Relaxed structures: Fm-3m Ac(110) on F-43m BAs(110)

3 cells of Ac(110) on 4 of BAs(110), with [1-1-2] along [1-10]; the film is strained by −2.4% and −2.4% in the plane and +1.8% along its normal. The learned potential PET-MAD placed the film on the substrate, for up to three pairs of terminations. DFT then relaxed up to 6 Å on each side of the interface, with the rest of the substrate held and the rest of the film rigid, and the same atoms of each slab alone.

The interface (Ac18As56B56), relaxed in r2SCAN+rVV10:
130
Lattice="6.7606 0 0 0 9.5609 0 0 0 48" pbc="T T F"
As 3.377 1.116 7.16
As 6.757 1.116 7.16
As 3.377 5.897 7.16
As 6.757 5.897 7.16
B 1.687 2.119 7.687
B 5.068 2.119 7.687
B 1.687 6.899 7.687
B 5.068 6.899 7.687
As 1.69 3.611 9.001
As 5.07 3.611 9.001
B 3.379 4.776 8.986
B 6.76 4.776 8.986
As 1.69 8.392 9.001
As 5.07 8.392 9.001
B 3.379 9.556 8.986
B 6.76 9.556 8.986
As 0.003 1.188 10.687
As 3.383 1.188 10.687
B 1.693 2.383 10.704
B 5.073 2.383 10.704
As 0.003 5.969 10.687
As 3.383 5.969 10.687
B 1.693 7.164 10.704
B 5.073 7.164 10.704
B 0 0 12.38
B 3.38 0 12.38
As 1.69 3.585 12.38
As 5.07 3.585 12.38
B 0 4.78 12.38
B 3.38 4.78 12.38
As 1.69 8.366 12.38
As 5.07 8.366 12.38
As 0 1.195 14.07
As 3.38 1.195 14.07
B 1.69 2.39 14.07
B 5.07 2.39 14.07
As 0 5.976 14.07
As 3.38 5.976 14.07
B 1.69 7.171 14.07
B 5.07 7.171 14.07
B 0 0 15.76
B 3.38 0 15.76
As 1.69 3.585 15.76
As 5.07 3.585 15.76
B 0 4.78 15.76
B 3.38 4.78 15.76
As 1.69 8.366 15.76
As 5.07 8.366 15.76
As 0 1.195 17.45
As 3.38 1.195 17.45
B 1.69 2.39 17.45
B 5.07 2.39 17.45
As 0 5.976 17.45
As 3.38 5.976 17.45
B 1.69 7.171 17.45
B 5.07 7.171 17.45
B 0 0 19.14
B 3.38 0 19.14
As 1.69 3.585 19.14
As 5.07 3.585 19.14
B 0 4.78 19.14
B 3.38 4.78 19.14
As 1.69 8.366 19.14
As 5.07 8.366 19.14
As 0 1.195 20.83
As 3.38 1.195 20.83
B 1.69 2.39 20.83
B 5.07 2.39 20.83
As 0 5.976 20.83
As 3.38 5.976 20.83
B 1.69 7.171 20.83
B 5.07 7.171 20.83
B 0 0 22.52
B 3.38 0 22.52
As 1.69 3.585 22.52
As 5.07 3.585 22.52
B 0 4.78 22.52
B 3.38 4.78 22.52
As 1.69 8.366 22.52
As 5.07 8.366 22.52
As 0 1.195 24.211
As 3.38 1.195 24.211
B 1.69 2.39 24.211
B 5.07 2.39 24.211
As 0 5.976 24.211
As 3.38 5.976 24.211
B 1.69 7.171 24.211
B 5.07 7.171 24.211
As 1.693 3.603 25.884
As 5.07 3.607 25.882
B 0.003 4.784 25.905
B 3.381 4.801 25.896
As 1.68 8.344 25.926
As 5.082 8.342 25.925
B 3.382 9.52 25.857
B 6.76 9.547 25.909
As 3.387 1.187 27.493
B 1.691 2.36 27.503
B 5.071 2.364 27.497
As 6.755 1.205 27.598
As 3.384 5.988 27.627
B 5.093 7.157 27.649
As 0.002 5.93 27.668
B 1.673 7.163 27.657
B 3.399 9.492 29.047
B 3.398 4.711 29.219
As 1.751 3.44 29.253
As 5.022 3.439 29.253
B 6.748 4.628 29.325
B 6.743 0.155 29.354
As 5.096 8.419 29.38
As 1.66 8.491 29.361
Ac 1.755 5.936 31.094
Ac 3.395 1.277 31.268
Ac 4.971 5.839 31.292
Ac 0.036 2.736 31.78
Ac 6.747 8.822 32.272
Ac 3.006 3.693 34.109
Ac 0.146 5.66 34.858
Ac 3.21 8.31 34.854
Ac 5.745 1.79 35.179
Ac 1.999 1.97 37.284
Ac 4.253 5.157 37.284
Ac 6.506 8.345 37.284
Ac 5.372 1.971 39.224
Ac 0.865 5.158 39.224
Ac 3.118 8.345 39.224
Ac 1.996 1.981 41.117
Ac 4.25 5.168 41.117
Ac 6.503 8.355 41.117

The strained slab of Fm-3m Ac(110) alone (Ac18), relaxed in r2SCAN+rVV10:
18
Lattice="6.7606 0 0 0 9.5609 0 0 0 23.04" pbc="T T F"
Ac 5.484 1.849 6.524
Ac 0.977 5.036 6.524
Ac 3.231 8.223 6.524
Ac 2.104 1.849 8.542
Ac 4.358 5.036 8.542
Ac 6.611 8.223 8.542
Ac 5.482 1.846 10.379
Ac 0.975 5.033 10.379
Ac 3.228 8.22 10.379
Ac 2.104 1.844 12.515
Ac 4.358 5.031 12.515
Ac 6.611 8.218 12.515
Ac 5.477 1.845 14.455
Ac 0.97 5.032 14.455
Ac 3.223 8.219 14.455
Ac 2.102 1.854 16.348
Ac 4.355 5.041 16.348
Ac 6.608 8.228 16.348
